Relaxed structures: P-3m1 Ge2As2Te5(0001) on P-421m BaS3(100)

2 cells of Ge2As2Te5(0001) on 1 of BaS3(100), with [11-20] along [001]; the film is strained by +1.3% and −3.5% in the plane and +1.7% along its normal. The learned potential PET-MAD placed the film on the substrate, for up to three pairs of terminations. DFT then relaxed up to 6 Å on each side of the interface, with the rest of the substrate held and the rest of the film rigid, and the same atoms of each slab alone.

The interface (8 As, 6 Ba, 8 Ge, 18 S and 20 Te atoms), relaxed in r2SCAN+rVV10:
60
Lattice="4.1638 0 0 0 6.8689 0 0 0 67.2" pbc="T T F"
S 2.135 1.434 7.042
S 3.255 0.137 8.178
Ba 4.144 3.363 8.512
S 2.137 5.71 9.428
S 1.987 2.168 10.584
Ba 4.136 6.821 11.743
S 0.856 3.409 11.811
S 1.986 4.665 13.003
S 2.177 1.231 13.976
S 3.3 0 15.207
Ba 0 3.434 15.207
S 2.177 5.638 16.438
S 1.986 2.204 17.411
Ba 0 0 18.642
S 0.864 3.434 18.642
S 1.986 4.665 19.872
S 2.177 1.231 20.845
Ba 0.02 3.408 22.102
S 3.311 6.86 22.057
S 2.19 5.629 23.305
S 2.013 2.206 24.326
Ba 0.026 6.835 25.411
S 0.881 3.496 25.532
S 2.067 4.746 26.691
Te 1.701 2.443 29.04
Te 3.742 5.979 29.131
As 1.538 0.249 30.636
As 3.54 3.591 30.671
Te 3.764 1.249 32.542
Te 1.705 4.661 32.54
Ge 1.54 2.334 34.281
Ge 3.621 5.769 34.281
Te 1.692 0.042 36.083
Te 3.774 3.476 36.083
Ge 3.619 1.189 37.883
Ge 1.537 4.624 37.883
Te 1.667 2.307 39.604
Te 3.749 5.742 39.604
As 1.517 0.003 41.5
As 3.599 3.437 41.5
Te 3.738 1.127 43.058
Te 1.656 4.562 43.058
Te 1.654 2.392 46.263
Te 3.736 5.826 46.263
As 1.51 0.089 47.825
As 3.592 3.523 47.825
Te 3.752 1.208 49.726
Te 1.67 4.642 49.726
Ge 1.54 2.334 51.444
Ge 3.621 5.769 51.444
Te 1.692 0.042 53.247
Te 3.774 3.476 53.247
Ge 3.619 1.189 55.047
Ge 1.537 4.624 55.047
Te 1.668 2.268 56.767
Te 3.749 5.703 56.767
As 3.606 3.367 58.617
As 1.524 6.801 58.617
Te 3.749 1.047 60.204
Te 1.667 4.481 60.204

The strained slab of P-3m1 Ge2As2Te5(0001) alone (8 As, 8 Ge and 20 Te atoms), relaxed in r2SCAN+rVV10:
36
Lattice="4.1638 0 0 0 6.8689 0 0 0 44.8" pbc="T T F"
Te 1.73 2.489 6.825
Te 3.812 5.924 6.828
As 1.524 0.214 8.392
As 3.606 3.646 8.391
Te 3.825 1.252 10.274
Te 1.744 4.687 10.273
Ge 1.585 2.346 12.017
Ge 3.667 5.78 12.017
Te 1.738 0.053 13.82
Te 3.82 3.488 13.82
Ge 3.665 1.201 15.62
Ge 1.583 4.635 15.62
Te 1.713 2.319 17.341
Te 3.795 5.753 17.341
As 1.563 0.015 19.236
As 3.645 3.449 19.236
Te 3.784 1.139 20.794
Te 1.702 4.573 20.794
Te 1.7 2.403 24
Te 3.782 5.837 24
As 1.556 0.1 25.561
As 3.638 3.535 25.561
Te 3.798 1.22 27.462
Te 1.716 4.654 27.462
Ge 1.585 2.346 29.181
Ge 3.667 5.78 29.181
Te 1.738 0.053 30.983
Te 3.82 3.488 30.983
Ge 3.665 1.201 32.783
Ge 1.583 4.635 32.783
Te 1.714 2.28 34.503
Te 3.796 5.714 34.503
As 3.652 3.379 36.353
As 1.57 6.813 36.353
Te 3.795 1.058 37.94
Te 1.713 4.493 37.94
